Relaxed surfaces of Pt2GaGe (P21)

Miller indices refer to the conventional cell with roughly a = 5.0 Å, b = 5.0 Å, c = 5.0 Å, beta = 90.2°. A slab's termination, or an adsorbate's site, needn't be the most stable one. Unless it was free, the lattice is the bulk crystal's, which may come from another functional.

A (100) slab (4 Ga, 4 Ge and 8 Pt atoms), relaxed in RPBE:
16
Lattice="4.9633 0 0 0 5.1232 0 0 0 22.8762" pbc="T T F"
Ge 0.818 4.964 7.198
Pt 1.65 2.432 7.381
Ga 4.133 2.342 7.772
Pt 3.271 4.947 8.207
Ga 1.682 1.421 9.718
Pt 0.815 4.038 9.804
Pt 4.178 1.466 10.606
Ge 3.307 3.901 10.571
Pt 1.696 2.17 12.27
Ge 0.826 4.857 12.305
Pt 3.296 4.72 13.072
Ga 4.163 2.214 13.158
Pt 0.789 3.812 14.669
Ga 1.651 1.293 15.104
Pt 4.132 1.203 15.495
Ge 3.299 3.794 15.678
